Relaxed structures from a DFT study of interstitial H at the I1 stacking fault on (0001) in AlN (P63mc)

They can include metastable forms and reference structures, such as a clean host or a free molecule. Learned potentials proposed many of the starting structures, and made any amorphous part.

A guest at one site (Al132HN132, charge +1), relaxed in r2SCAN:
265
Lattice="9.3213 -5.3817 0 0 10.7633 0 -1.5536 0.8969 27.4203" pbc="T T T"
N 4.661 -2.69 1.876
N 7.772 -2.687 1.891
N 0.005 0.003 1.891
N 3.103 0.003 1.891
N 6.214 0.002 1.876
N 1.554 2.692 1.898
N 4.658 2.695 1.891
N 7.768 2.692 1.876
N 0 5.378 1.891
N 3.108 5.378 1.891
N 6.215 5.383 1.876
N 1.554 8.073 1.876
Al 6.211 -1.79 2.457
Al 1.554 0.901 2.478
Al 4.664 0.897 2.458
Al 7.765 0.9 2.457
Al 0.003 3.588 2.478
Al 3.105 3.588 2.478
Al 6.218 3.592 2.457
Al 1.554 6.283 2.458
Al 4.665 6.282 2.457
Al 7.766 6.278 2.458
Al 0.001 8.967 2.457
Al 3.107 8.967 2.457
N 6.21 -1.79 4.358
N 1.554 0.905 4.404
N 4.667 0.895 4.358
N 7.763 0.901 4.358
N 0.007 3.586 4.404
N 3.102 3.586 4.404
N 6.22 3.592 4.358
N 1.554 6.287 4.358
N 4.666 6.283 4.358
N 7.763 6.277 4.358
N 0.001 8.965 4.358
N 3.107 8.965 4.358
Al 4.661 -2.689 4.945
Al 7.749 -2.698 4.932
Al 3.125 -0.011 4.932
Al 6.218 -0.001 4.947
Al 4.68 2.684 4.932
Al 7.768 2.692 4.945
Al -0.002 5.404 4.932
Al 3.11 5.404 4.932
Al 6.212 5.381 4.947
Al 1.554 8.078 4.947
Al -0.016 10.752 4.932
Al 1.554 2.692 4.981
N 4.661 -2.689 6.848
N 7.737 -2.7 6.829
N 3.133 -0.02 6.829
N 4.693 2.681 6.829
N 7.768 2.692 6.848
N -0.006 5.416 6.829
N 3.114 5.416 6.829
N -0.025 10.743 6.829
N 6.22 -0.001 6.852
N 6.21 5.38 6.852
N 1.554 8.079 6.852
N 1.554 2.692 7.006
Al 6.199 -1.791 7.446
Al 1.554 0.778 7.363
Al 4.67 0.893 7.44
Al 7.759 0.912 7.446
Al -0.103 3.649 7.363
Al 3.211 3.649 7.363
Al 6.231 3.591 7.446
Al 1.554 6.29 7.44
Al 4.671 6.293 7.446
Al 7.759 6.275 7.44
Al -0.006 8.956 7.446
Al 3.115 8.956 7.446
Al 1.554 2.692 9.111
N 7.774 -4.48 9.34
N 3.108 -1.791 9.345
N 6.216 -1.793 9.345
N 1.554 0.865 9.278
N 4.656 0.901 9.34
N 7.769 0.898 9.345
N -0.029 3.606 9.278
N 3.137 3.606 9.278
N 6.214 3.589 9.345
N 1.554 6.274 9.34
N 4.66 6.28 9.345
N 0 8.972 9.345
Al 4.661 -2.689 9.944
Al 7.769 -2.691 9.941
Al 0 0.002 9.941
Al 3.109 0.002 9.941
Al 6.213 0.002 9.941
Al 4.661 2.691 9.941
Al 7.768 2.692 9.944
Al 0.002 5.384 9.941
Al 3.106 5.383 9.941
Al 6.216 5.384 9.941
Al 1.554 8.072 9.941
H 1.558 2.69 11.076
N 4.661 -2.689 11.84
N 7.774 -2.683 11.838
N 0.009 0.003 11.838
N 3.099 0.003 11.838
N 6.209 0.005 11.838
N 4.655 2.699 11.838
N 7.768 2.692 11.84
N -0.002 5.375 11.838
N 3.11 5.375 11.838
N 6.221 5.386 11.838
N 1.554 8.067 11.838
N 1.555 2.692 12.085
Al 7.772 -4.481 12.443
Al 6.209 -1.788 12.441
Al 4.658 0.901 12.443
Al 7.762 0.901 12.441
Al 6.221 3.593 12.441
Al 1.554 6.276 12.443
Al 4.668 6.283 12.441
Al 0.001 8.964 12.441
Al 3.107 8.964 12.441
Al 1.554 0.84 12.507
Al -0.05 3.618 12.506
Al 3.159 3.619 12.507
N 7.772 -4.481 14.348
N 3.106 -1.794 14.348
N 6.214 -1.79 14.348
N 4.658 0.9 14.348
N 7.766 0.898 14.348
N 6.216 3.592 14.348
N 1.554 6.276 14.348
N 4.664 6.28 14.348
N 0.002 8.969 14.348
N 1.554 0.886 14.388
N -0.01 3.595 14.387
N 3.118 3.595 14.388
Al 6.216 -3.584 14.962
Al 4.659 -0.896 14.962
Al 7.756 -0.888 14.981
Al -0.003 1.793 14.983
Al 3.112 1.793 14.983
Al 6.214 1.798 14.962
Al 1.554 4.491 14.983
Al 4.674 4.493 14.981
Al 7.771 4.486 14.962
Al -0.001 7.175 14.962
Al 3.109 7.175 14.963
Al 1.554 9.854 14.981
N 6.216 -3.585 16.856
N 4.66 -0.895 16.856
N 7.764 -0.893 16.868
N 0 1.795 16.869
N 3.109 1.795 16.869
N 6.214 1.797 16.856
N 1.554 4.488 16.869
N 4.666 4.489 16.868
N 7.77 4.486 16.856
N 0 7.176 16.856
N 3.108 7.176 16.856
N 1.554 9.862 16.868
Al 7.766 -4.484 17.46
Al 3.11 -1.795 17.46
Al 6.212 -1.793 17.46
Al 1.554 0.896 17.462
Al 4.663 0.897 17.46
Al 7.767 0.901 17.46
Al -0.002 3.591 17.462
Al 3.11 3.591 17.462
Al 6.218 3.589 17.46
Al 1.554 6.283 17.46
Al 4.663 6.283 17.46
Al -0.001 8.969 17.46
N 7.767 -4.484 19.353
N 3.109 -1.793 19.353
N 6.214 -1.793 19.353
N 1.554 0.898 19.355
N 4.663 0.898 19.354
N 7.768 0.9 19.353
N 0 3.59 19.354
N 3.109 3.59 19.355
N 6.216 3.589 19.354
N 1.554 6.282 19.353
N 4.661 6.281 19.353
N 0 8.97 19.353
Al 6.215 -3.586 19.949
Al 1.554 -0.896 19.947
Al 4.661 -0.896 19.949
Al 7.768 -0.895 19.947
Al 0 1.795 19.947
Al 3.108 1.795 19.947
Al 6.215 1.795 19.949
Al 1.554 4.487 19.947
Al 4.662 4.487 19.947
Al 7.769 4.486 19.949
Al 0 7.177 19.949
Al 3.108 7.177 19.949
N 6.215 -3.586 21.844
N 1.554 -0.896 21.844
N 4.661 -0.895 21.845
N 7.768 -0.895 21.843
N 0 1.795 21.843
N 3.108 1.795 21.843
N 6.215 1.795 21.845
N 1.554 4.486 21.843
N 4.662 4.487 21.844
N 7.769 4.486 21.845
N 0.001 7.177 21.844
N 3.108 7.177 21.845
Al 7.769 -4.483 22.434
Al 3.108 -1.793 22.434
Al 6.215 -1.792 22.435
Al 1.554 0.899 22.433
Al 4.661 0.899 22.435
Al 7.769 0.898 22.435
Al 0.001 3.589 22.433
Al 3.107 3.589 22.433
Al 6.215 3.589 22.434
Al 1.554 6.28 22.434
Al 4.662 6.28 22.435
Al 0.001 8.971 22.435
N 7.769 -4.482 24.333
N 3.108 -1.792 24.333
N 6.216 -1.792 24.333
N 1.554 0.899 24.332
N 4.661 0.899 24.334
N 7.769 0.897 24.333
N 0.001 3.589 24.332
N 3.107 3.589 24.332
N 6.215 3.589 24.333
N 1.554 6.279 24.333
N 4.662 6.28 24.334
N 0.001 8.97 24.334
Al 6.216 -3.586 24.92
Al 1.554 -0.894 24.918
Al 4.662 -0.896 24.918
Al 7.769 -0.896 24.92
Al 0.001 1.796 24.92
Al 3.107 1.796 24.919
Al 6.216 1.795 24.918
Al 1.553 4.486 24.92
Al 4.66 4.485 24.918
Al 7.768 4.487 24.918
Al 0.001 7.176 24.92
Al 3.107 7.176 24.918
N 6.217 -3.585 26.822
N 1.554 -0.893 26.818
N 4.663 -0.897 26.818
N 7.77 -0.897 26.822
N 0.001 1.797 26.822
N 3.106 1.796 26.821
N 6.217 1.794 26.818
N 1.552 4.485 26.822
N 4.659 4.485 26.818
N 7.768 4.488 26.818
N 0.001 7.175 26.822
N 3.106 7.176 26.818
Al 3.108 -1.793 27.396
Al 6.217 -1.791 27.404
Al -1.551 0.899 27.404
Al 1.552 0.899 27.404
Al 4.661 0.898 27.397
Al 0.001 3.589 27.409
Al 3.106 3.59 27.404
Al 6.215 3.589 27.396
Al -1.553 6.278 27.404
Al 1.554 6.278 27.404
Al 4.661 6.28 27.397
Al 0.001 8.971 27.397

A guest at one site (Al132HN132, charge +1), relaxed in r2SCAN:
265
Lattice="9.3213 -5.3817 0 0 10.7633 0 -1.5536 0.8969 27.4203" pbc="T T T"
N 7.766 -2.692 1.888
N 3.105 -0.001 1.888
N 6.212 -0.001 1.888
N 1.551 2.69 1.888
N 4.659 2.69 1.888
N 7.766 2.69 1.888
N -0.002 5.38 1.888
N 3.105 5.38 1.888
N 6.212 5.38 1.888
N 1.551 8.071 1.888
N 4.659 8.071 1.888
N -0.002 10.762 1.888
Al 6.212 -1.795 2.48
Al 1.551 0.896 2.48
Al 4.658 0.896 2.48
Al 7.766 0.896 2.48
Al -0.002 3.586 2.48
Al 3.105 3.586 2.48
Al 6.212 3.586 2.48
Al 1.551 6.277 2.48
Al 4.658 6.277 2.48
Al 7.766 6.277 2.481
Al -0.002 8.968 2.48
Al 3.105 8.968 2.48
N 6.211 -1.796 4.377
N 1.55 0.895 4.378
N 4.657 0.895 4.377
N 7.764 0.895 4.377
N -0.003 3.586 4.378
N 3.103 3.586 4.377
N 6.211 3.586 4.378
N 1.55 6.276 4.377
N 4.657 6.276 4.377
N 7.764 6.277 4.378
N -0.003 8.968 4.378
N 3.104 8.967 4.377
Al 7.764 -2.693 4.966
Al 3.104 -0.002 4.965
Al 6.211 -0.002 4.965
Al 1.55 2.689 4.966
Al 4.657 2.689 4.965
Al 7.764 2.689 4.965
Al -0.004 5.38 4.966
Al 3.103 5.379 4.965
Al 6.21 5.379 4.966
Al 1.55 8.07 4.965
Al 4.657 8.07 4.965
Al -0.004 10.761 4.966
N 7.763 -2.694 6.867
N 3.102 -0.003 6.866
N 6.209 -0.003 6.865
N 1.549 2.688 6.866
N 4.655 2.688 6.865
N 7.763 2.688 6.865
N -0.005 5.379 6.866
N 3.102 5.379 6.865
N 6.209 5.379 6.866
N 1.549 8.07 6.865
N 4.656 8.07 6.865
N -0.005 10.76 6.867
Al 6.209 -1.796 7.449
Al 1.549 0.894 7.449
Al 4.656 0.894 7.449
Al 7.762 0.894 7.449
Al -0.005 3.585 7.449
Al 3.103 3.585 7.449
Al 6.209 3.584 7.448
Al 1.549 6.276 7.449
Al 4.655 6.276 7.448
Al 7.762 6.275 7.449
Al -0.005 8.966 7.449
Al 3.102 8.966 7.449
N 6.207 -1.797 9.352
N 1.548 0.893 9.353
N 4.655 0.893 9.352
N 7.761 0.894 9.351
N -0.006 3.585 9.353
N 3.101 3.584 9.352
N 6.207 3.582 9.351
N 1.548 6.276 9.352
N 4.652 6.275 9.351
N 7.76 6.274 9.353
N -0.006 8.965 9.352
N 3.101 8.965 9.351
Al 7.76 -2.694 9.928
Al 3.104 -0.005 9.93
Al 6.208 -0.003 9.933
Al 1.548 2.688 9.93
Al 4.654 2.686 9.933
Al 7.761 2.687 9.933
Al -0.006 5.381 9.93
Al 3.1 5.378 9.933
Al 6.204 5.375 9.927
Al 1.548 8.069 9.933
Al 4.654 8.068 9.933
Al -0.006 10.758 9.928
N 7.76 -2.696 11.836
N 3.104 -0.007 11.836
N 6.209 -0.004 11.838
N 1.546 2.686 11.837
N 4.652 2.685 11.84
N 7.76 2.688 11.838
N -0.007 5.383 11.836
N 3.098 5.377 11.84
N 6.199 5.373 11.831
N 1.547 8.069 11.838
N 4.655 8.067 11.838
N -0.008 10.759 11.836
Al 6.206 -1.797 12.417
Al 1.553 0.888 12.399
Al 4.656 0.892 12.418
Al 7.76 0.896 12.418
Al -0.008 3.592 12.399
Al 3.1 3.583 12.419
Al 6.205 3.581 12.418
Al 1.546 6.277 12.418
Al 4.65 6.273 12.418
Al 7.748 6.267 12.39
Al -0.007 8.964 12.417
Al 3.102 8.963 12.418
N 6.207 -1.797 14.338
N 1.542 0.889 14.33
N 4.653 0.891 14.341
N 7.761 0.894 14.339
N -0.012 3.581 14.33
N 3.096 3.581 14.344
N 6.205 3.583 14.339
N 1.545 6.275 14.341
N 4.652 6.273 14.339
N 7.74 6.263 14.321
N -0.006 8.965 14.338
N 3.101 8.964 14.339
Al -0.038 1.772 14.796
Al 4.653 -0.902 14.937
Al 7.755 -0.895 14.931
Al 3.105 1.785 14.926
Al 6.207 1.791 14.934
Al 1.545 4.487 14.926
Al 4.653 4.48 14.936
Al 7.76 4.47 14.927
Al -0.008 7.171 14.937
Al 3.101 7.17 14.934
Al 6.198 7.175 14.927
Al 1.549 9.854 14.931
H 0.945 2.339 16.509
N 6.238 -3.582 16.833
N 4.653 -0.897 16.841
N 7.743 -0.879 16.839
N 0.086 1.843 16.801
N 3.082 1.786 16.843
N 6.206 1.806 16.837
N 1.534 4.466 16.843
N 4.658 4.483 16.839
N 7.784 4.502 16.833
N -0.004 7.169 16.841
N 3.114 7.162 16.837
N 1.557 9.836 16.839
Al 6.201 -1.786 17.44
Al 4.665 0.899 17.435
Al 7.752 0.918 17.438
Al 3.112 3.591 17.448
Al 6.214 3.595 17.434
Al 1.557 6.282 17.435
Al 4.667 6.274 17.434
Al 7.746 6.266 17.438
Al 3.118 8.945 17.438
Al 0 8.954 17.44
Al 1.638 0.788 17.511
Al -0.052 3.715 17.511
N 7.792 -4.471 19.309
N 6.215 -1.79 19.332
N 4.66 0.901 19.33
N 7.766 0.899 19.332
N 3.107 3.588 19.337
N 6.221 3.596 19.327
N 1.557 6.276 19.329
N 4.671 6.281 19.327
N 0.003 8.968 19.333
N 3.108 8.967 19.332
N 1.558 0.887 19.358
N -0.006 3.596 19.358
Al 6.219 -3.582 19.933
Al 4.659 -0.895 19.937
Al 6.215 1.801 19.935
Al 4.667 4.488 19.936
Al 7.775 4.486 19.933
Al 0.001 7.173 19.937
Al 3.113 7.173 19.935
Al 7.752 -0.885 19.958
Al 0.008 1.798 19.956
Al 3.119 1.799 19.951
Al 1.564 4.492 19.951
Al 1.556 9.847 19.958
N 6.221 -3.588 21.822
N 4.662 -0.896 21.828
N 7.767 -0.894 21.838
N 0.003 1.796 21.834
N 3.109 1.795 21.835
N 6.215 1.797 21.826
N 1.556 4.486 21.835
N 4.663 4.486 21.826
N 7.771 4.491 21.822
N 0.002 7.176 21.828
N 3.11 7.175 21.826
N 1.555 9.864 21.838
Al 7.77 -4.484 22.438
Al 3.111 -1.796 22.436
Al 6.213 -1.794 22.435
Al 1.557 0.896 22.439
Al 4.664 0.897 22.435
Al 7.768 0.902 22.436
Al 0.001 3.591 22.439
Al 3.111 3.59 22.437
Al 6.216 3.591 22.43
Al 1.556 6.282 22.435
Al 4.664 6.279 22.43
Al -0.001 8.969 22.435
N 7.769 -4.484 24.325
N 3.108 -1.794 24.325
N 6.214 -1.795 24.324
N 1.554 0.897 24.327
N 4.662 0.897 24.324
N 7.768 0.898 24.325
N 0.001 3.588 24.327
N 3.109 3.589 24.325
N 6.216 3.589 24.321
N 1.554 6.28 24.324
N 4.662 6.279 24.321
N -0.001 8.97 24.324
Al 6.214 -3.588 24.926
Al 1.554 -0.898 24.925
Al 4.661 -0.897 24.925
Al 7.767 -0.896 24.925
Al 0.001 1.794 24.927
Al 3.109 1.794 24.925
Al 6.215 1.795 24.925
Al 1.555 4.486 24.925
Al 4.662 4.486 24.924
Al 7.768 4.485 24.926
Al 0 7.176 24.925
Al 3.109 7.175 24.925
N 6.213 -3.588 26.817
N 4.66 -0.897 26.817
N 7.767 -0.897 26.817
N -0.001 1.793 26.818
N 3.107 1.793 26.817
N 6.213 1.794 26.817
N 1.553 4.484 26.817
N 4.661 4.485 26.816
N 7.767 4.484 26.817
N -0.001 7.175 26.817
N 3.107 7.175 26.817
N 1.553 9.865 26.817
Al 6.213 -1.794 27.414
Al 1.553 0.896 27.413
Al 4.66 0.897 27.414
Al 7.767 0.897 27.413
Al -0.001 3.588 27.414
Al 3.107 3.587 27.413
Al 6.213 3.587 27.414
Al 1.553 6.278 27.414
Al 4.66 6.278 27.414
Al 7.767 6.278 27.414
Al -0.001 8.969 27.414
Al 3.106 8.969 27.413

A guest at one site (Al132HN132, charge +1), relaxed in r2SCAN:
265
Lattice="9.3213 -5.3817 0 0 10.7633 0 -1.5536 0.8969 27.4203" pbc="T T T"
N 4.666 -2.694 1.883
N 7.771 -2.693 1.884
N 0.004 -0.002 1.889
N 3.111 -0.002 1.889
N 6.22 -0.003 1.883
N 1.557 2.688 1.889
N 4.665 2.689 1.883
N 7.771 2.688 1.883
N 0.004 5.38 1.884
N 3.111 5.38 1.883
N 6.218 5.379 1.884
N 1.557 8.069 1.883
Al 7.769 -4.486 2.464
Al 6.218 -1.796 2.465
Al 1.558 0.894 2.468
Al 4.669 0.896 2.461
Al 7.772 0.894 2.465
Al 0.002 3.587 2.464
Al 3.114 3.588 2.462
Al 6.219 3.586 2.465
Al 1.558 6.275 2.465
Al 4.665 6.276 2.465
Al 0.003 8.964 2.462
Al 3.112 8.963 2.461
N 7.769 -4.487 4.37
N 6.219 -1.797 4.372
N 1.561 0.893 4.385
N 4.672 0.896 4.366
N 7.773 0.894 4.37
N 0.002 3.587 4.37
N 3.115 3.588 4.367
N 6.22 3.586 4.37
N 1.558 6.275 4.37
N 4.666 6.275 4.37
N 0.004 8.962 4.367
N 3.113 8.96 4.366
Al 3.129 -0.013 4.924
Al 1.56 2.701 4.933
Al 4.667 2.69 4.948
Al 1.558 8.067 4.948
Al -0.006 10.753 4.933
Al 7.772 -2.693 4.951
Al 6.222 -0.004 4.95
Al 7.77 2.686 4.95
Al 0.004 5.382 4.95
Al 3.113 5.382 4.95
Al 6.216 5.378 4.95
Al 4.668 8.067 4.95
N 3.135 -0.016 6.839
N 1.563 2.689 6.848
N 0.006 10.756 6.848
N 4.667 -2.694 6.857
N 7.776 -2.696 6.862
N 6.22 -0.004 6.857
N 4.665 2.689 6.856
N 7.771 2.687 6.857
N 0.005 5.38 6.858
N 3.111 5.381 6.857
N 6.218 5.378 6.858
N 1.557 8.07 6.856
Al 1.588 0.877 7.278
Al 6.219 -1.797 7.442
Al 4.675 0.899 7.432
Al 7.771 0.894 7.44
Al 0.005 3.592 7.431
Al 3.117 3.591 7.437
Al 6.219 3.585 7.442
Al 1.558 6.276 7.442
Al 4.665 6.277 7.44
Al 7.766 6.272 7.431
Al 0.002 8.958 7.437
Al 3.113 8.956 7.432
H 0.612 1.441 8.997
N 7.79 -4.49 9.348
N 3.088 -1.775 9.339
N 6.214 -1.794 9.345
N 1.466 0.947 9.303
N 4.635 0.905 9.339
N 7.758 0.886 9.343
N 0.016 3.571 9.348
N 3.128 3.607 9.345
N 6.219 3.59 9.346
N 1.554 6.273 9.346
N 4.666 6.292 9.343
N -0.006 8.942 9.345
Al 4.658 -2.681 9.94
Al 3.125 -0.01 9.941
Al 6.205 -0.002 9.94
Al 4.671 2.701 9.946
Al 7.755 2.669 9.945
Al -0.007 5.386 9.941
Al 3.12 5.404 9.945
Al 6.207 5.385 9.941
Al 1.55 8.059 9.946
Al 7.76 -2.686 9.954
Al 1.601 2.817 10.016
Al -0.085 10.659 10.015
N 4.651 -2.681 11.834
N 7.765 -2.689 11.845
N 3.079 0.016 11.814
N 6.201 0.004 11.834
N 4.658 2.697 11.839
N 7.764 2.69 11.84
N -0.006 5.38 11.836
N 3.106 5.386 11.84
N 6.212 5.388 11.836
N 1.547 8.072 11.839
N 1.557 2.701 11.865
N -0.007 10.755 11.865
Al 6.205 -1.789 12.443
Al 4.653 0.905 12.439
Al 7.759 0.896 12.442
Al 6.213 3.593 12.444
Al 1.549 6.278 12.444
Al 4.658 6.288 12.442
Al 3.096 8.973 12.439
Al 1.543 0.903 12.463
Al -0.012 3.597 12.459
Al 3.12 3.601 12.465
Al 7.754 6.285 12.458
Al -0.005 8.952 12.465
N 3.101 -1.786 14.339
N 6.209 -1.791 14.345
N 4.651 0.899 14.339
N 7.762 0.898 14.344
N 6.211 3.592 14.346
N 1.549 6.28 14.346
N 4.657 6.284 14.344
N 7.763 -4.482 14.354
N 1.548 0.9 14.352
N -0.005 3.591 14.354
N 3.106 3.593 14.357
N -0.005 8.968 14.356
Al 6.209 -3.583 14.964
Al 4.656 -0.894 14.959
Al 7.761 -0.894 14.964
Al -0.006 1.798 14.97
Al 3.104 1.798 14.966
Al 6.208 1.796 14.958
Al 1.55 4.489 14.966
Al 4.66 4.492 14.965
Al 7.762 4.486 14.966
Al -0.006 7.173 14.965
Al 3.102 7.18 14.958
Al 1.549 9.868 14.966
N 6.21 1.796 16.85
N 3.104 7.179 16.85
N 6.211 -3.585 16.854
N 1.551 -0.895 16.854
N 4.657 -0.894 16.85
N 7.764 -0.895 16.854
N -0.003 1.796 16.857
N 3.104 1.796 16.854
N 1.551 4.487 16.855
N 4.659 4.488 16.854
N 7.765 4.487 16.855
N -0.004 7.176 16.854
Al 7.764 -4.483 17.455
Al 3.105 -1.792 17.454
Al 6.21 -1.791 17.453
Al 1.551 0.899 17.456
Al 4.658 0.898 17.453
Al 7.763 0.899 17.454
Al -0.003 3.591 17.455
Al 3.105 3.59 17.454
Al 6.211 3.589 17.454
Al 1.551 6.281 17.454
Al 4.657 6.282 17.453
Al -0.003 8.97 17.454
N 7.766 -4.483 19.347
N 3.106 -1.793 19.346
N 6.212 -1.792 19.346
N 1.552 0.898 19.348
N 4.659 0.898 19.346
N 7.766 0.898 19.346
N -0.002 3.589 19.347
N 3.106 3.589 19.347
N 6.213 3.588 19.347
N 1.552 6.28 19.347
N 4.659 6.28 19.346
N -0.001 8.971 19.347
Al 6.213 -3.586 19.943
Al 1.552 -0.896 19.943
Al 4.659 -0.896 19.944
Al 7.766 -0.896 19.943
Al -0.002 1.795 19.944
Al 3.106 1.795 19.943
Al 6.213 1.795 19.944
Al 1.552 4.486 19.943
Al 4.659 4.486 19.943
Al 7.766 4.486 19.943
Al -0.002 7.177 19.943
Al 3.106 7.177 19.944
N 6.214 -3.587 21.839
N 1.554 -0.897 21.839
N 4.661 -0.897 21.839
N 7.768 -0.897 21.839
N 0 1.794 21.839
N 3.107 1.794 21.839
N 6.214 1.794 21.839
N 1.554 4.485 21.839
N 4.661 4.485 21.838
N 7.768 4.485 21.839
N 0 7.176 21.838
N 3.107 7.176 21.839
Al 7.768 -4.484 22.431
Al 3.107 -1.794 22.431
Al 6.214 -1.794 22.431
Al 1.554 0.897 22.431
Al 4.661 0.897 22.431
Al 7.768 0.897 22.431
Al 0 3.588 22.431
Al 3.107 3.588 22.431
Al 6.214 3.588 22.431
Al 1.554 6.279 22.431
Al 4.661 6.279 22.431
Al 0 8.97 22.431
N 7.769 -4.485 24.329
N 3.108 -1.794 24.329
N 6.216 -1.795 24.329
N 1.555 0.896 24.329
N 4.662 0.896 24.329
N 7.769 0.896 24.329
N 0.001 3.587 24.329
N 3.108 3.587 24.329
N 6.216 3.587 24.329
N 1.555 6.278 24.329
N 4.662 6.278 24.329
N 0.001 8.969 24.329
Al 6.216 -3.589 24.917
Al 1.555 -0.897 24.917
Al 4.662 -0.898 24.916
Al 7.77 -0.898 24.917
Al 0.002 1.793 24.918
Al 3.108 1.793 24.917
Al 6.216 1.793 24.916
Al 1.555 4.484 24.917
Al 4.662 4.484 24.916
Al 7.769 4.484 24.917
Al 0.001 7.175 24.916
Al 3.109 7.175 24.916
N 6.217 -3.59 26.819
N 1.556 -0.898 26.819
N 4.664 -0.899 26.817
N 7.771 -0.899 26.819
N 0.003 1.792 26.82
N 3.11 1.792 26.819
N 6.217 1.792 26.817
N 1.556 4.483 26.818
N 4.663 4.483 26.817
N 7.77 4.484 26.818
N 0.003 7.174 26.817
N 3.11 7.174 26.817
Al 3.111 -1.796 27.4
Al 6.217 -1.795 27.401
Al -1.551 0.895 27.404
Al 1.556 0.895 27.403
Al 4.664 0.895 27.4
Al 0.003 3.586 27.404
Al 3.11 3.587 27.4
Al 6.217 3.586 27.4
Al -1.551 6.277 27.401
Al 1.556 6.278 27.4
Al 4.663 6.277 27.401
Al 0.003 8.967 27.4
